Relaxed structures from a DFT study of the perfect 60° dislocation in CdTe (F-43m)

They can include metastable forms and reference structures, such as a clean host or a free molecule. Learned potentials proposed many of the starting structures, and made any amorphous part.

A clean dipole's atoms and cell (144 Cd and 144 Te atoms), relaxed in r2SCAN:
288
Lattice="21.4933 -22.7693 -0.9881 26.5654 22.7693 0.5075 0 0 9.274" pbc="T T T"
Te 26.529 -4.293 -0.003
Cd 29.206 -3.361 -0.003
Cd 21.135 -3.289 0.026
Te 34.938 -4.07 0.075
Te 24.011 -8.077 0.22
Te 32.163 -8.026 0.2
Cd 26.68 -7.132 0.168
Cd 34.836 -6.982 0.248
Te 18.504 -4.272 0.186
Te 23.754 -19.553 0.294
Te 26.652 -15.674 0.317
Cd 29.347 -14.717 0.295
Te 29.432 -11.853 0.27
Cd 24.069 -10.919 0.302
Cd 32.13 -10.913 0.303
Cd 18.678 -7.086 0.327
Cd 34.962 0.84 0.333
Cd 18.608 -18.451 0.375
Cd 21.364 -14.69 0.384
Te 21.39 -11.855 0.385
Te 18.675 -15.63 0.468
Cd 16.092 -10.825 0.532
Cd 37.749 -3.401 0.539
Te 16.017 -8.014 0.56
Te 43.076 -4.261 0.634
Te 13.235 -0.485 0.588
Te 13.422 -11.749 0.681
Cd 13.287 -3.294 0.667
Te 46.592 -0.565 0.742
Cd 10.709 -7.145 0.759
Cd 41.534 0.626 0.793
Te 8.05 -8.075 0.9
Te 10.683 -4.337 0.881
Cd 10.739 0.714 0.93
Te 38.876 -0.609 0.978
Te 42.454 3.308 0.997
Cd 5.511 -3.246 1.065
Cd 1.294 0.445 1.056
Cd 37.371 4.508 1.101
Cd 40 8.227 1.102
Te 37.348 7.29 1.238
Te 10.555 3.473 1.256
Cd 4.991 4.24 1.29
Cd 34.632 11.889 1.319
Te 34.782 3.48 1.403
Cd 13.366 4.232 1.351
Te 13.285 7.092 1.359
Cd 32.019 8.113 1.389
Te 15.971 10.899 1.374
Te 31.977 10.925 1.417
Cd 29.565 4.248 1.523
Te 21.38 7.083 1.546
Te 29.401 7.075 1.491
Cd 15.979 8.021 1.473
Cd 24.056 8.013 1.548
Te 24 10.856 1.512
Cd 18.654 11.846 1.473
Cd 26.672 11.808 1.497
Te 26.708 14.641 1.542
Te 18.707 14.718 1.467
Cd 21.407 15.644 1.538
Cd 29.375 15.63 1.504
Te 6.55 -0.718 1.624
Te 18.878 3.294 1.578
Te 29.467 18.442 1.589
Cd 24.323 19.434 1.636
Te 26.937 3.256 1.66
Cd 21.55 4.241 1.651
Te 32.924 -0.445 1.845
Cd 27.361 0.443 1.943
Te 16.904 -0.512 1.975
Te 24.716 -0.517 1.966
Cd 19.502 0.515 2.01
Te 30.663 -4.248 2.327
Cd 25.153 -3.326 2.297
Cd 33.343 -3.268 2.295
Te 22.494 -4.273 2.351
Te 28.065 -8.055 2.49
Cd 22.668 -7.103 2.53
Cd 30.748 -7.11 2.495
Cd 17.212 -3.275 2.519
Cd 22.525 -18.549 2.627
Te 25.401 -11.879 2.621
Te 33.444 -11.924 2.632
Cd 28.076 -10.909 2.581
Te 20.005 -8.045 2.65
Te 36.158 -8.02 2.588
Te 19.782 -19.517 2.693
Te 22.656 -15.694 2.687
Cd 25.344 -14.734 2.654
Cd 20.08 -10.869 2.702
Cd 17.413 -14.608 2.789
Te 17.404 -11.791 2.843
Cd 38.865 -7.134 2.816
Te 14.731 -15.515 2.895
Cd 14.698 -7.096 2.906
Te 14.603 -4.285 2.949
Te 39.016 -4.254 2.931
Cd 12.072 -10.847 3.009
Cd 41.773 -3.354 2.985
Te 12.037 -8.042 3.082
Te 42.681 -0.552 3.094
Cd 14.417 0.33 3.084
Cd 45.476 0.502 3.07
Cd 41.246 4.464 3.248
Cd 9.429 -3.505 3.262
Cd 38.262 0.785 3.298
Te 6.774 -4.371 3.367
Te 10.249 -0.682 3.475
Te 2.253 -0.494 3.524
Cd 4.91 0.525 3.46
Te 38.588 3.519 3.482
Te 6.274 3.197 3.579
Cd 9.033 4.215 3.591
Te 9.175 7.077 3.605
Cd 36.003 8.177 3.566
Te 35.975 10.979 3.628
Te 14.668 3.167 3.671
Cd 33.419 4.402 3.698
Te 33.365 7.203 3.702
Cd 11.906 7.952 3.699
Cd 30.64 11.844 3.741
Cd 14.617 11.861 3.679
Te 17.303 6.992 3.797
Cd 28.064 8.013 3.818
Te 19.975 10.847 3.792
Te 27.996 10.845 3.809
Cd 22.656 11.797 3.83
Te 22.723 14.653 3.844
Te 30.657 14.655 3.814
Cd 33.32 15.6 3.761
Te 30.865 3.297 3.882
Cd 17.399 4.093 3.873
Te 25.405 7.066 3.872
Cd 19.976 7.978 3.857
Cd 25.407 15.617 3.863
Te 25.601 18.453 3.947
Cd 28.302 19.459 3.935
Te 22.94 3.281 3.986
Cd 25.598 4.233 3.97
Cd 31.422 0.527 4.087
Te 28.799 -0.528 4.249
Cd 23.411 0.471 4.29
Te 20.778 -0.498 4.356
Te 26.552 -4.271 4.627
Cd 29.235 -3.341 4.634
Te 34.77 -4.184 4.697
Cd 21.144 -3.315 4.661
Te 32.112 -8.055 4.833
Cd 26.696 -7.113 4.801
Cd 29.325 -14.734 4.933
Te 29.41 -11.872 4.903
Cd 24.082 -10.888 4.933
Cd 32.1 -10.925 4.928
Te 24.022 -8.049 4.854
Cd 34.786 -7.064 4.886
Te 18.511 -4.271 4.856
Te 23.744 -19.552 4.963
Cd 18.672 -18.378 5.015
Te 26.648 -15.734 4.966
Cd 21.396 -14.658 5
Te 21.406 -11.829 5.015
Cd 18.677 -7.082 4.972
Te 18.706 -15.569 5.103
Te 12.587 -0.555 5.051
Cd 16.086 -10.844 5.177
Te 16.022 -8.031 5.218
Cd 13.227 -3.333 5.246
Cd 37.464 -3.33 5.158
Te 13.418 -11.781 5.306
Cd 10.697 -7.183 5.427
Te 46.582 -0.541 5.423
Cd 42.239 0.844 5.423
Te 8.046 -8.117 5.561
Te 10.636 -4.386 5.621
Te 37.56 -0.507 5.622
Cd 8.873 0.61 5.575
Te 42.486 3.571 5.621
Cd 5.637 -3.213 5.688
Cd 39.993 8.185 5.738
Te 6.148 -0.412 5.81
Te 10.356 3.165 5.87
Cd 5.007 4.152 5.917
Cd 37.316 4.476 5.857
Te 37.333 7.266 5.876
Cd 1.313 0.446 6.006
Te 34.735 3.42 5.998
Cd 13.228 3.948 6.01
Te 13.236 6.893 6.006
Cd 32.009 8.11 6.02
Te 15.941 10.843 6.006
Cd 34.627 11.852 5.962
Te 29.398 7.064 6.139
Cd 15.905 7.947 6.087
Te 24.002 10.858 6.149
Te 31.967 10.917 6.055
Cd 18.629 11.79 6.108
Cd 26.675 11.815 6.126
Te 18.716 14.664 6.109
Cd 29.38 15.676 6.127
Te 18.854 3.243 6.227
Cd 29.576 4.237 6.236
Te 21.375 7.059 6.176
Cd 24.046 8.01 6.185
Te 26.721 14.651 6.169
Cd 21.415 15.596 6.171
Te 16.606 -0.591 6.342
Te 26.944 3.254 6.304
Cd 21.524 4.205 6.278
Te 21.637 18.456 6.25
Te 29.533 18.487 6.253
Cd 24.353 19.455 6.27
Te 32.665 -0.554 6.489
Cd 27.425 0.447 6.547
Te 24.776 -0.519 6.615
Cd 19.215 0.395 6.571
Cd 35.128 0.696 6.688
Cd 25.161 -3.336 6.932
Te 22.5 -4.271 7
Te 30.641 -4.284 6.984
Cd 33.334 -3.325 6.992
Te 28.051 -8.067 7.13
Cd 28.075 -10.92 7.222
Te 36.171 -8.001 7.225
Cd 22.672 -7.101 7.174
Cd 30.735 -7.14 7.152
Cd 17.175 -3.21 7.171
Te 19.773 -19.53 7.328
Cd 22.508 -18.503 7.271
Te 22.644 -15.664 7.326
Cd 25.338 -14.723 7.267
Te 25.396 -11.872 7.252
Te 33.457 -11.882 7.253
Cd 20.082 -10.88 7.341
Te 20.012 -8.055 7.287
Cd 17.406 -14.62 7.435
Cd 38.879 -7.094 7.418
Te 39.032 -4.211 7.426
Te 14.723 -15.53 7.549
Te 17.406 -11.803 7.485
Cd 14.681 -7.047 7.531
Cd 41.79 -3.356 7.549
Cd 12.083 -10.874 7.636
Te 14.556 -4.24 7.565
Te 12.054 -8.073 7.722
Cd 45.388 0.497 7.74
Te 42.624 -0.553 7.757
Cd 6.729 -7.132 7.867
Cd 9.34 -3.289 7.921
Te 6.737 -4.328 8.015
Cd 41.254 4.443 8.017
Te 9.385 -0.488 8.103
Te 38.617 3.404 8.102
Te 2.643 -0.63 8.175
Cd 9.118 4.286 8.169
Te 9.215 7.135 8.238
Cd 36.001 8.179 8.204
Cd 37.475 0.819 8.311
Te 6.411 3.336 8.267
Cd 33.493 4.425 8.349
Te 33.359 7.219 8.332
Cd 11.935 8.01 8.283
Te 35.981 10.977 8.272
Cd 14.636 11.879 8.312
Cd 6.599 0.494 8.448
Te 14.766 3.186 8.37
Te 17.328 7.078 8.425
Te 19.987 10.869 8.435
Te 27.992 10.856 8.445
Cd 30.64 11.849 8.38
Te 30.644 14.663 8.441
Te 30.936 3.245 8.532
Cd 17.427 4.219 8.488
Te 25.401 7.059 8.505
Cd 20.016 8.008 8.485
Cd 28.056 8.027 8.452
Cd 22.668 11.81 8.467
Te 22.725 14.662 8.499
Cd 25.417 15.598 8.494
Te 22.921 3.276 8.62
Cd 25.579 4.22 8.604
Te 25.58 18.434 8.588
Cd 28.218 19.532 8.557
Cd 15.673 0.38 8.743
Cd 31.338 0.418 8.843
Te 28.719 -0.554 8.923
Te 20.706 -0.491 8.911
Cd 23.358 0.457 8.877
